Relaxed structures: amorphous Hf52Sc48 oxynitride with 29% N

A learned potential made each cell by melting and quenching, and DFT then relaxed it at 0 K.

A cell of the glass, with its volume free (Hf20N17O43Sc19), relaxed in r2SCAN+rVV10:
99
Lattice="10.6264 0 0 0 10.6264 0 0 0 10.6264" pbc="T T T"
O 0.786 3.596 0.036
Hf 1.79 1.596 0.106
Hf 10.34 8.492 0.098
N 3.534 0.431 0.169
O 0.39 0.116 0.255
Sc 6.717 8.977 0.444
O 3.278 3.286 0.472
Hf 7.507 1.566 0.691
Sc 9.863 4.76 0.792
O 5.181 5.648 0.951
N 6.218 3.118 1.069
O 2.238 5.749 1.132
O 10.364 6.725 1.137
O 1.66 8.649 1.319
O 8.05 5.406 1.427
O 8.832 2.848 1.602
O 4.499 8.68 1.61
N 6.733 0.009 1.774
Hf 4.535 0.078 1.925
Sc 1.74 3.875 1.947
Sc 4.642 3.929 2.025
O 7.129 7.76 1.989
O 9.72 9.075 2
N 1.32 1.789 2.259
Hf 0.864 10.296 2.506
Hf 5.178 6.999 2.613
Hf 1.639 7.112 2.646
O 0.048 4.363 2.688
Sc 8.98 6.937 2.762
Hf 7.45 4.164 2.924
O 4.751 1.886 3.04
Sc 10.043 2.378 3.12
O 2.93 10.526 3.18
Sc 8.193 9.802 3.279
O 3.05 3.791 3.402
N 3.331 6.661 3.618
N 5.7 5.049 3.68
N 10.01 0.336 3.902
Sc 2.87 1.779 4.002
O 7.675 2.516 4.032
O 0.218 6.643 3.989
O 1.291 8.884 3.961
N 8.527 5.202 4.291
O 5.755 7.854 4.399
N 8.513 8.085 4.458
O 7.105 0.069 4.717
Hf 5.889 1.664 4.759
Hf 3.672 5.103 4.917
O 10.305 2.921 5.033
O 4.617 0.153 5.123
Hf 7.102 6.481 5.188
Sc 0.099 5.041 5.308
Hf 10.43 8.329 5.324
Sc 2.883 9.57 5.478
O 4.247 3.003 5.674
N 1.927 1.02 5.771
Hf 10.481 0.959 5.801
Sc 8.388 3.471 5.814
Hf 6.075 9.321 5.833
O 1.986 4.436 5.931
O 1.672 8.239 6.414
O 6.677 2.475 6.46
O 4.713 5.83 6.523
O 7.248 4.983 6.626
O 10.126 6.764 6.561
N 7.098 7.687 6.949
N 4.394 8.947 6.991
N 9.95 9.836 6.984
Hf 2.674 2.468 7.138
O 9.716 4.419 7.064
O 9.225 1.898 7.21
Sc 5.517 4.042 7.266
N 6.89 10.391 7.54
Sc 8.573 5.914 7.96
Sc 0.999 7.285 8.018
Hf 8.337 8.969 7.964
O 4.124 1.478 8.053
Hf 5.034 7.291 8.099
Hf 7.406 1.65 8.206
O 3.661 3.933 8.512
Sc 4.987 10.315 8.512
N 1.19 1.865 8.626
Sc 10.342 3.481 8.703
O 0.957 5.298 8.744
Sc 10.371 0.41 8.878
N 6.382 3.359 8.98
O 6.559 6.175 9.015
O 9.596 7.441 9.002
O 3.189 6.836 9.131
O 1.264 8.76 9.399
O 8.836 4.635 9.639
O 8.901 1.658 9.672
N 5.196 8.652 9.671
O 6.24 0.896 9.818
Sc 4.736 2.406 9.835
Hf 2.555 5.038 9.837
O 8.547 9.478 10.011
Hf 6.808 4.822 10.425
Sc 3.193 8.643 10.447

A cell of the glass, with its volume free (Hf21N18O42Sc18), relaxed in r2SCAN+rVV10:
99
Lattice="10.7799 0 0 0 10.7799 0 0 0 10.7799" pbc="T T T"
O 6.809 5.381 0.007
O 4.626 2.634 0.384
O 1.891 4.106 0.446
Sc 0.182 7.806 0.386
Sc 5.391 6.81 0.501
Hf 3.19 9.715 0.461
Sc 8.401 9.345 0.66
O 10.287 2.375 0.917
O 7.314 2.581 1.031
Sc 0.382 0.578 1.15
O 4.071 5.485 1.059
Hf 8.284 6.234 1.179
O 4.279 8.29 1.431
Sc 3.407 3.622 1.631
N 9.934 4.98 1.551
O 1.706 6.807 1.588
O 7.041 10.509 1.694
O 4.276 0.181 1.795
Sc 5.87 1.503 1.896
N 7.023 7.652 2.03
Hf 8.855 3.338 2.149
N 1.737 9.73 2.101
N 9.838 7.716 2.418
O 9.815 10.597 2.492
Sc 5.728 9.209 2.568
O 2.318 2.091 2.726
O 7.47 4.852 2.715
Hf 0.363 6.074 3.026
Sc 3.019 7.764 3.005
O 4.548 3.544 3.278
Hf 2.794 0.273 3.37
Hf 0.255 9.192 3.608
Sc 8.111 10.689 3.576
N 6.532 1.25 3.827
O 1.554 4.66 3.931
Sc 5.785 5.029 3.945
O 4.188 6.451 3.91
Hf 8.171 7.516 3.936
O 9.384 2.973 3.974
O 4.134 9.548 4.006
N 1.39 7.547 4.319
N 6.806 9.192 4.454
Sc 2.899 3.221 4.552
O 9.804 5.946 4.657
O 1.249 10.659 4.688
Hf 5.418 0.125 5.147
O 3.669 1.249 5.11
O 9.556 8.761 5.081
O 8.907 0.647 5.225
N 6.994 6.416 5.202
Sc 7.803 2.331 5.265
Sc 10.588 4.021 5.291
O 6.453 3.818 5.486
Sc 2.836 6.178 5.465
O 1.315 2.766 5.895
N 3.732 4.399 6.222
Hf 6.042 7.97 6.164
Sc 10.61 7.113 6.31
Sc 1.844 0.768 6.469
O 6.3 1.258 6.561
N 9.004 3.506 6.612
O 1.083 5.546 6.578
N 4.122 7.292 6.742
Hf 7.574 5.098 6.786
Hf 9.282 10.255 6.762
Sc 5.124 2.925 6.959
O 5.139 9.781 6.994
O 7.551 9.205 7.178
O 9.112 6.289 7.418
Sc 2.041 3.913 7.516
N 2.201 9.797 7.489
N 0.044 0.677 7.623
O 3.257 2.076 7.857
O 6.605 6.879 7.853
N 10.184 8.673 7.889
Hf 9.613 2.362 8.142
N 6.148 4.29 8.138
Hf 4.667 5.801 8.066
O 8.299 0.771 8.175
Hf 3.724 8.815 8.217
Hf 6.433 10.707 8.428
Hf 8.404 7.816 8.605
O 0.516 3.287 8.787
Hf 0.713 9.93 8.833
O 3.119 4.813 8.964
O 5.833 1.8 9.093
O 8.727 3.489 9.646
N 4.233 7.136 9.61
N 4.482 10.308 9.604
Hf 3.798 1.469 9.666
O 7.348 9.424 9.736
Hf 6.756 3.49 10.006
O 0.594 6.054 10.03
O 1.958 8.506 10.072
O 2.054 0.603 10.489
Hf 2.59 6.052 10.505
N 8.992 7.469 10.519
Hf 0.047 4.137 10.574
O 10.357 9.907 10.72

A cell of the glass, with its volume free (Hf20N17O43Sc19), relaxed in r2SCAN+rVV10:
99
Lattice="10.7582 0 0 0 10.7582 0 0 0 10.7582" pbc="T T T"
O 6.345 8.002 0.116
O 5.706 5.284 0.432
Sc 3.888 5.898 0.372
Hf 0.98 3.635 0.543
Sc 1.332 8.498 0.507
Sc 2.533 0.919 0.569
Sc 7.467 6.33 0.565
N 6.01 10.589 0.66
O 8.709 0.501 0.84
Hf 7.776 9.494 0.806
O 1.021 10.367 0.89
O 4.621 2.199 1.125
O 3.515 7.749 1.059
Sc 8.917 2.568 1.392
Sc 6.14 3.649 1.431
N 2.525 4.827 1.406
O 8.654 7.733 1.579
O 3.687 10.195 1.727
O 7.854 4.68 1.773
N 1.734 2.099 2.067
N 10.538 4.254 2.207
N 0.984 7.846 2.349
O 7.064 2.056 2.533
Hf 5.457 0.486 2.678
O 10.045 1.43 2.756
Hf 3.261 3.283 2.754
Sc 0.838 10.694 2.91
Hf 1.269 5.869 2.961
O 7.271 9.989 3.013
O 5.18 4.151 3.244
Hf 3.432 8.513 3.151
Sc 9.78 8.072 3.268
Hf 8.946 5.046 3.429
O 5.291 7.439 3.436
O 4.091 1.704 3.818
Hf 8.512 0.716 3.863
Hf 0.345 2.862 3.864
O 9.971 9.99 4.02
N 2.028 4.107 4.16
O 2.794 6.754 4.182
N 4.72 9.897 4.169
N 8.88 3.173 4.262
N 10.401 6.265 4.261
Sc 6.692 3.164 4.408
O 8.147 7.76 4.415
N 2.056 9.517 4.353
O 7.162 5.192 4.606
Sc 5.12 5.805 4.557
O 6.611 1.086 4.658
O 1.232 1.166 4.654
Hf 6.39 8.714 4.657
Hf 3.252 0.337 5.092
Sc 1.476 7.787 5.546
O 9.023 0.972 5.845
Sc 8.106 6.551 6.028
Hf 0.152 0.04 6.172
O 0.265 3.21 6.158
Hf 1.962 4.536 6.188
N 6.113 7.2 6.178
Sc 9.063 3.089 6.369
N 4.103 5.037 6.361
O 7.098 9.678 6.428
O 6.673 2.944 6.529
O 0.043 8.876 6.552
Hf 6.572 0.841 6.682
O 2.08 0.05 6.875
N 4.572 0.766 6.851
N 0.973 6.129 7.044
N 3.038 8.06 7.04
O 8.62 4.913 7.178
Sc 4.461 3.088 7.269
Hf 4.581 6.779 7.403
O 2.48 3.062 7.452
O 8.739 7.527 7.763
Hf 3.491 9.977 7.991
N 10.512 0.394 8.244
Sc 7.149 8.738 8.234
O 8.961 2.652 8.356
Sc 0.733 2.528 8.51
Hf 1.913 7.051 8.544
Sc 10.08 8.999 8.493
Sc 9.867 5.776 8.558
O 6.98 0.808 8.698
O 5.138 8.727 8.655
Sc 7.411 3.829 8.825
O 5.37 3.204 8.982
O 3.582 6.144 9.168
O 0.519 4.543 9.437
Hf 8.978 0.928 9.562
O 0.251 7.535 9.629
O 2.584 8.92 9.597
N 8.48 9.558 9.593
O 3.991 0.263 9.745
O 8.229 5.442 9.742
O 1.971 2.294 10.026
Hf 5.627 1.454 10.133
O 10.161 2.39 10.616
O 7.3 2.681 10.651
Hf 4.643 9.161 10.75

A cell of the glass, with its volume free (Hf20N17O43Sc19), relaxed in r2SCAN+rVV10:
99
Lattice="10.8611 0 0 0 10.8611 0 0 0 10.8611" pbc="T T T"
Hf 7.019 0.272 0.044
O 2.431 3.434 0.034
Sc 9.498 9.425 0.185
O 0.024 2.417 0.297
O 8.322 5.379 0.279
N 8.982 0.575 0.387
Sc 0.886 7.028 0.37
Hf 4.4 8.348 0.407
O 3.377 0.005 0.68
O 7.558 9.263 0.717
Sc 6.337 5.669 0.822
Hf 2.001 1.702 0.983
N 0.626 10.686 1.143
O 0.212 5.305 1.293
N 2.285 8.216 1.303
Sc 3.896 4.173 1.444
O 4.422 6.441 1.374
N 10.166 7.946 1.551
O 6.023 0.846 1.652
O 5.841 4.009 1.924
Hf 10.074 1.227 1.973
O 3.626 2.162 2.111
Hf 9.269 6.145 2.184
N 4.886 8.993 2.329
O 7.322 6.664 2.384
Sc 6.903 8.593 2.417
Hf 4.278 0.147 2.645
Sc 0.722 9.2 2.608
N 0.91 2.335 2.699
O 8.432 1.911 2.941
Sc 6.406 2.424 2.997
Hf 3.332 7.07 2.969
Sc 0.819 4.343 3.131
N 2.791 5.089 3.08
O 9.63 4.432 3.374
O 10.379 10.721 3.6
O 2.541 10.617 3.767
O 9.772 6.991 4.144
O 1.738 8.08 4.162
O 7.535 9.266 4.171
N 5.246 1.043 4.363
Sc 1.483 1.476 4.446
O 7.074 3.444 4.569
Hf 8.995 2.925 4.652
O 4.041 6.617 4.847
Hf 3.196 4.784 5.316
N 1.088 5.039 5.316
Sc 8.29 7.828 5.338
O 2.785 2.674 5.375
Hf 0.488 6.977 5.417
Hf 6.349 10.493 5.381
O 4.541 9.278 5.45
Hf 9.888 10.778 5.528
O 6.905 6.423 5.564
N 10.76 2.278 5.694
Hf 2.556 9.513 5.662
N 8.11 0.858 5.784
O 4.982 3.869 6.002
O 1.006 10.83 5.958
Sc 5.324 7.537 6.12
Hf 4.491 1.95 6.203
Sc 6.902 4.599 6.172
O 8.881 4.123 6.342
N 9.828 8.863 6.293
O 6.934 8.784 6.748
Hf 10.842 4.076 6.874
O 3.144 0.273 6.969
N 1.619 8.097 6.952
N 5.764 0.451 7.246
O 10.357 6.196 7.185
O 3.222 5.344 7.322
Sc 1.134 1.24 7.623
Hf 7.743 0.653 7.83
O 4.954 7.559 8.013
Hf 10.43 8.01 7.993
O 9.986 0.934 8.144
O 1.342 3.187 8.173
O 6.918 4.746 8.252
Sc 2.866 7.105 8.317
N 4.265 2.353 8.45
Hf 4.166 0.325 8.726
Hf 6.682 8.411 8.844
O 8.567 7.439 8.865
O 9.904 3.99 9.025
Sc 3.088 4.112 8.951
Sc 8.53 5.429 9.138
O 8.011 9.985 9.086
Sc 5.927 3.326 9.222
O 2.036 0.593 9.383
N 7.354 1.861 9.468
N 1.675 5.905 9.647
O 3.227 8.786 9.57
Sc 9.478 1.998 9.791
O 0.224 8.717 9.817
O 5.504 9.956 9.872
Sc 0.592 4.253 10.382
O 4.827 4.494 10.353
O 6.019 7.347 10.466
Hf 1.803 9.833 10.59

A cell of the glass, with its volume free (Hf21N18O42Sc18), relaxed in r2SCAN+rVV10:
99
Lattice="10.796 0 0 0 10.796 0 0 0 10.796" pbc="T T T"
O 4.604 6.639 0.142
N 0.878 2.299 0.188
Sc 5.741 4.697 0.17
O 2.117 4.793 0.171
N 6.73 10.269 0.157
Hf 8.389 6.998 0.371
Hf 0.076 4.127 0.514
N 3.951 1.519 0.649
O 8.964 3.405 0.631
O 6.354 2.791 0.869
O 1.713 9.446 1.005
Hf 0.276 0.494 1.3
O 7.04 5.76 1.287
O 10.286 7.477 1.363
O 4.708 8.974 1.398
O 4.573 4.692 1.795
Hf 3.399 10.64 1.887
O 7.528 8.168 1.972
Hf 2.597 4.985 2.176
Sc 5.559 6.918 2.168
Sc 8.07 2.643 2.329
Sc 6.481 10.003 2.303
Hf 4.622 2.642 2.387
O 1.822 0.971 2.486
O 10.024 1.753 2.513
N 0.497 4.449 2.469
N 10.349 9.788 2.745
Hf 1.192 8.413 2.798
N 7.614 0.729 3.029
O 2.503 6.766 3.02
N 4.742 0.625 3.253
N 2.922 3.319 3.304
Hf 9.101 8.119 3.376
Hf 1.016 2.613 3.529
O 2.668 9.481 3.521
O 6.277 3.163 3.576
O 8.437 6.279 3.929
Sc 10.183 5.213 4.047
O 5.561 6.188 3.973
Hf 9.419 0.337 4.069
O 8.823 3.673 4.196
O 5.935 9.058 4.248
N 0.107 7.359 4.294
Sc 7.061 4.905 4.425
Sc 6.293 1.373 4.56
Sc 4.06 9.81 4.901
N 0.224 1.363 5.003
Sc 1.957 6.474 5.105
N 8.841 9.251 5.057
N 0.626 4.14 5.444
O 8.186 1.337 5.532
O 3.303 5.193 5.681
O 3.384 7.875 5.728
Sc 4.875 6.488 5.906
Sc 9.741 2.808 6.015
Hf 6.985 9.362 5.973
N 5.833 0.261 6.324
O 6.541 5.144 6.348
Sc 10.191 8.08 6.3
N 2.955 10.405 6.532
N 4.287 2.811 6.617
Hf 2.386 3.663 6.632
Sc 1.035 0.444 6.655
O 1.044 6.921 6.824
O 6.285 7.771 6.837
O 0.489 9.418 7.255
O 9.939 1.304 7.448
O 8.007 3.234 7.413
O 9.248 6.601 7.449
Sc 2.377 8.552 7.432
Hf 4.144 0.897 7.538
Hf 7.634 1.186 7.475
Hf 5.539 3.922 7.737
O 7.939 10.005 7.82
O 4.684 5.815 7.912
Sc 7.269 6.531 7.991
N 2.072 1.819 8.175
O 2.031 4.8 8.241
Hf 0.196 5.814 8.383
O 5.928 1.992 8.554
O 10.43 3.725 8.85
O 3.761 8.087 8.894
Sc 0.156 1.572 9.156
O 6.967 4.834 9.252
O 4.646 10.592 9.286
Hf 8.516 3.565 9.429
Hf 3.293 6.096 9.43
O 8.235 1.518 9.533
N 1.332 7.137 9.45
O 4.347 4.013 9.604
O 6.853 7.559 9.779
Sc 8.495 10.161 9.768
O 9.247 8.285 9.862
Sc 2.736 2.766 10.115
O 9.584 5.588 10.177
Hf 5.225 8.744 10.181
N 10.524 10.563 10.234
Hf 5.805 1.182 10.425
Hf 0.324 8.54 10.506

A cell of the glass, with its volume free (Hf20N17O43Sc19), relaxed in r2SCAN+rVV10:
99
Lattice="10.8096 0 0 0 10.8096 0 0 0 10.8096" pbc="T T T"
N 5.79 2.328 0.201
Hf 8.106 6.518 0.281
Hf 1.536 1.229 0.481
Hf 10.634 3.885 0.644
Sc 10.093 9.37 0.645
N 3.766 7.343 0.678
Sc 4.732 0.767 1.044
Sc 7.693 1.685 0.979
N 6.229 5.605 0.951
O 2.959 10.381 1.024
Hf 4.88 3.953 1.172
N 6.77 8.449 1.221
O 8.875 4.873 1.268
O 9.508 7.547 1.364
N 8.785 10.78 1.45
O 3.307 2.206 1.459
Hf 2.226 6.109 1.505
N 0.394 2.264 1.808
O 0.531 10.416 1.992
Hf 5.256 7.386 2.15
O 0.8 4.766 2.272
O 6.274 0.684 2.391
N 3.54 4.94 2.515
O 1.239 7.521 2.466
O 8.433 2.448 2.668
Sc 7.462 4.806 2.689
Sc 2.112 9.318 2.719
Sc 7.463 9.757 2.681
Hf 10.038 0.977 2.837
Sc 2.144 3.305 2.885
O 5.947 3.456 2.989
Sc 10.222 7.227 3.333
O 3.877 8.467 3.326
O 6.018 6.153 3.568
O 8.742 8.592 3.79
O 8.598 5.958 3.956
O 2.715 10.715 3.982
Hf 6.854 2.019 4.108
O 6.159 8.989 4.062
Sc 4.373 4.952 4.425
O 8.481 0.54 4.644
O 0.252 1.285 4.664
N 2.899 3.369 4.765
Sc 7.218 7.42 4.793
N 0.417 8.952 4.792
Hf 4.452 9.857 4.838
O 5.331 0.954 4.912
O 0.273 5.888 5.047
O 8.251 3.16 5.153
Sc 9.385 4.871 5.451
Sc 9.33 9.548 5.494
Hf 1.407 10.598 5.545
O 3.049 6.084 5.63
O 5.564 3.651 5.699
O 5.818 6.602 6.026
Sc 1.226 7.39 5.988
Hf 9.585 1.802 6.106
Hf 4.069 2.282 6.141
Sc 1.686 4.426 6.129
O 2.76 8.72 6.126
O 3.224 0.411 6.347
O 8.163 8.291 6.385
O 10.508 3.534 6.604
O 5.15 9.231 6.672
Hf 4.183 7.28 6.921
O 8.331 5.489 6.995
N 10.493 0.105 7.07
Sc 6.279 4.951 7.082
O 2.751 3.197 7.423
O 0.025 7.943 7.648
O 8.417 2.028 7.803
N 5.002 1.553 7.938
N 1.522 5.61 7.919
O 4.632 5.582 8.045
Hf 4.224 10.486 8.026
Sc 8.535 7.471 8.145
Sc 8.954 4.086 8.511
Hf 0.475 9.73 8.625
O 6.963 4.098 8.777
O 4.005 7.992 8.809
N 2.389 10.316 8.878
Hf 6.451 2.182 9.07
Hf 2.395 4.146 9.131
Hf 0.451 6.629 9.248
Sc 9.257 0.856 9.266
N 6.892 7.376 9.397
N 9.412 5.854 9.509
N 9.073 9.202 9.516
O 7.395 0.544 9.839
Sc 5.035 6.386 9.893
N 1.174 2.846 10.096
O 5.008 10.135 10.071
O 0.107 0.183 10.216
Hf 7.007 9.286 10.189
O 9.061 2.693 10.335
O 1.096 8.34 10.275
O 3.868 4.663 10.41
Hf 3.11 8.963 10.355
O 1.233 5.42 10.674
